Relaxed crystal structures

K3Li3P2 (R-3m), relaxed in r2SCAN:
{"group": "R-3m", "cell": {"a": 5.849, "c": 21.569}, "sites": [["K", "3a", 0, 0, 0], ["K", "6c", 0, 0, 0.3962], ["Li", "9d", 0.5, 0, 0.5], ["P", "6c", 0, 0, 0.245]]}

K3Li3P2 (P3m1), relaxed in r2SCAN:
{"group": "P3m1", "cell": {"a": 4.571, "c": 11.513}, "sites": [["P", "1b", "1/3", "2/3", 0], ["Li", "1a", 0, 0, -0.0086], ["K", "1c", "2/3", "1/3", 0.1388], ["K", "1b", "1/3", "2/3", 0.3354], ["P", "1c", "2/3", "1/3", 0.5235], ["Li", "1a", 0, 0, 0.5325], ["Li", "1b", "1/3", "2/3", 0.5885], ["K", "1c", "2/3", "1/3", 0.8234]]}
